Relaxed structures from a DFT study of B on Si's site next to Se on Si's site in Si (Fd-3m)

They can include metastable forms, forms that only their symmetry keeps from distorting, and reference structures, such as a clean host or a free molecule. Many lattices were held, and may come from another functional. Learned potentials proposed many of the starting structures, and made any amorphous part.

A supercell with the defect (1 B, 1 Se and 214 Si atoms, charge +1), relaxed in r2SCAN:
216
Lattice="16.3327 0 0 0 0 16.3327 0 -16.3327 0" pbc="T T T"
Si 0.677 -15.651 0.676
Si 6.117 -15.654 0.673
Si 11.568 -15.651 0.681
Si 3.399 -12.933 0.676
Si 8.845 -12.931 0.682
Si 14.289 -12.929 0.682
Si 0.677 -10.214 0.674
Si 6.124 -10.209 0.679
Si 11.569 -10.207 0.682
Si 3.402 -7.489 0.677
Si 8.847 -7.486 0.68
Si 14.292 -7.479 0.675
Si 0.679 -4.763 0.677
Si 6.127 -4.764 0.677
Si 11.571 -4.76 0.677
Si 3.402 -2.041 0.676
Si 8.853 -2.039 0.674
Si 14.29 -2.038 0.676
Si 4.763 -14.29 2.039
Si 10.208 -14.291 2.044
Si 15.652 -14.291 2.04
Si 2.04 -11.573 2.04
Si 7.486 -11.568 2.041
Si 12.93 -11.568 2.045
Si 4.764 -8.848 2.039
Si 10.208 -8.846 2.042
Si 15.65 -8.848 2.041
Si 2.04 -6.126 2.036
Si 7.488 -6.124 2.039
Si 12.93 -6.123 2.04
Si 4.766 -3.4 2.036
Si 10.213 -3.4 2.042
Si 15.65 -3.402 2.035
Si 2.041 -0.677 2.034
Si 7.488 -0.677 2.039
Si 12.931 -0.68 2.04
Si 3.399 -15.652 3.4
Si 8.854 -15.654 3.411
Si 14.286 -15.647 3.401
Si 0.675 -12.934 3.408
Si 6.126 -12.932 3.402
Si 11.57 -12.931 3.407
Si 3.402 -10.211 3.4
Si 8.848 -10.209 3.403
Si 14.293 -10.215 3.411
Si 0.683 -7.485 3.404
Si 6.127 -7.489 3.4
Si 11.571 -7.487 3.403
Si 3.409 -4.771 3.393
Si 8.85 -4.764 3.4
Si 14.292 -4.76 3.402
Si 0.679 -2.04 3.392
Si 6.124 -2.044 3.404
Si 11.574 -2.037 3.408
Si 2.043 -3.403 4.743
Si 2.047 -14.292 4.768
Si 7.489 -14.29 4.764
Si 12.931 -14.292 4.772
Si 4.766 -11.57 4.762
Si 10.209 -11.569 4.765
Si 15.649 -11.584 4.78
Si 2.04 -8.852 4.762
Si 7.488 -8.848 4.763
Si 12.93 -8.848 4.766
Si 4.767 -6.128 4.76
Si 10.209 -6.126 4.762
Si 15.644 -6.122 4.767
Si 7.492 -3.4 4.762
Si 12.933 -3.407 4.77
Si 4.762 -0.67 4.765
Si 10.224 -0.678 4.78
Si 15.653 -0.681 4.753
Si 6.127 -15.652 6.129
Si 0.647 -15.638 6.128
Si 3.4 -12.926 6.127
Si 8.851 -12.933 6.129
Si 0.679 -10.213 6.126
Si 6.127 -10.211 6.125
Si 11.572 -10.213 6.129
Si 3.409 -7.496 6.118
Si 8.85 -7.489 6.125
Si 14.292 -7.488 6.13
Si 0.711 -4.769 6.121
Si 6.134 -4.771 6.118
Si 11.564 -4.762 6.128
Si 3.408 -2.071 6.119
Si 8.851 -2.041 6.126
Si 14.278 -2.008 6.129
Si 11.595 -15.655 6.152
Si 14.293 -12.957 6.152
Si 15.596 -3.454 7.439
Si 2.094 -0.624 7.433
Si 4.759 -14.292 7.48
Si 10.215 -14.292 7.49
Si 15.633 -14.326 7.548
Si 2.038 -11.569 7.489
Si 7.487 -11.573 7.487
Si 12.932 -11.576 7.49
Si 4.766 -8.852 7.488
Si 15.649 -8.853 7.487
Si 10.213 -8.847 7.487
Si 2.043 -6.146 7.485
Si 7.491 -6.126 7.488
Si 12.932 -6.119 7.481
Si 4.784 -3.403 7.485
Si 10.208 -3.4 7.489
Si 7.493 -0.677 7.486
Si 12.965 -0.663 7.548
Si 0.679 -12.932 8.849
Si 3.401 -10.213 8.848
Si 0.678 -7.497 8.85
Si 6.123 -7.485 8.845
Si 3.407 -4.768 8.817
Si 8.85 -4.763 8.848
Si 6.136 -2.039 8.849
Si 11.569 -2.041 8.848
Si 8.851 -15.651 8.851
Si 3.399 -15.638 8.881
Si 11.59 -12.952 8.853
Si 6.12 -12.934 8.852
Si 8.853 -10.214 8.851
Si 14.289 -10.213 8.851
Si 11.573 -7.481 8.853
Si 14.275 -4.762 8.884
Se 0.603 -1.96 8.924
Si 14.403 -15.767 8.989
Si 1.979 -14.326 10.227
Si 7.487 -14.291 10.208
Si 12.961 -14.322 10.215
Si 4.747 -11.584 10.211
Si 10.22 -11.581 10.209
Si 15.648 -11.574 10.212
Si 2.04 -8.854 10.211
Si 7.486 -8.848 10.21
Si 12.929 -8.849 10.209
Si 4.76 -6.121 10.216
Si 10.223 -6.109 10.211
Si 15.651 -6.138 10.209
Si 7.492 -3.401 10.21
Si 12.963 -3.341 10.227
Si 4.775 -0.68 10.207
Si 10.213 -0.677 10.211
Si 2.088 -3.454 10.263
B 15.515 -0.544 10.345
Si 0.538 -15.767 11.457
Si 14.405 -1.902 11.455
Si 6.126 -15.647 11.574
Si 11.57 -15.646 11.575
Si 3.375 -12.956 11.567
Si 8.846 -12.929 11.571
Si 14.284 -12.932 11.576
Si 0.676 -10.213 11.571
Si 6.116 -10.215 11.567
Si 11.566 -10.208 11.572
Si 3.397 -7.488 11.568
Si 8.852 -7.478 11.568
Si 14.284 -7.49 11.576
Si 0.643 -4.762 11.584
Si 6.125 -4.759 11.568
Si 11.593 -4.738 11.568
Si 3.398 -2.008 11.582
Si 8.851 -2.038 11.57
Si 4.756 -14.292 12.929
Si 10.205 -14.288 12.932
Si 15.644 -14.322 12.899
Si 2.037 -11.576 12.928
Si 7.483 -11.568 12.93
Si 12.927 -11.566 12.933
Si 4.762 -8.848 12.93
Si 10.207 -8.844 12.93
Si 15.651 -8.849 12.93
Si 2.046 -6.119 12.927
Si 7.487 -6.122 12.93
Si 12.93 -6.117 12.93
Si 4.757 -3.407 12.927
Si 10.214 -3.398 12.929
Si 15.633 -3.341 12.897
Si 1.979 -0.663 12.896
Si 7.487 -0.68 12.929
Si 12.961 -0.672 12.899
Si 3.375 -15.655 14.265
Si 8.846 -15.651 14.292
Si 14.285 -15.646 14.29
Si 0.674 -12.952 14.27
Si 6.12 -12.931 14.29
Si 11.566 -12.928 14.294
Si 3.398 -10.212 14.288
Si 8.845 -10.207 14.291
Si 14.288 -10.209 14.294
Si 0.674 -7.481 14.287
Si 6.125 -7.487 14.289
Si 11.569 -7.483 14.291
Si 3.4 -4.762 14.295
Si 8.85 -4.76 14.289
Si 14.292 -4.738 14.267
Si 0.679 -2.041 14.291
Si 6.119 -2.037 14.286
Si 11.59 -2.036 14.27
Si 2.037 -14.292 15.645
Si 15.651 -11.581 15.64
Si 2.04 -8.847 15.647
Si 15.649 -6.109 15.637
Si 7.485 -3.4 15.647
Si 12.931 -3.398 15.646
Si 4.748 -0.678 15.636
Si 10.221 -0.678 15.639
Si 15.648 -0.677 15.647
Si 7.483 -14.291 15.652
Si 12.928 -14.288 15.655
Si 4.762 -11.569 15.651
Si 10.206 -11.567 15.654
Si 7.486 -8.846 15.652
Si 12.93 -8.844 15.653
Si 4.765 -6.126 15.65
Si 10.208 -6.122 15.652
Si 2.038 -3.4 15.652
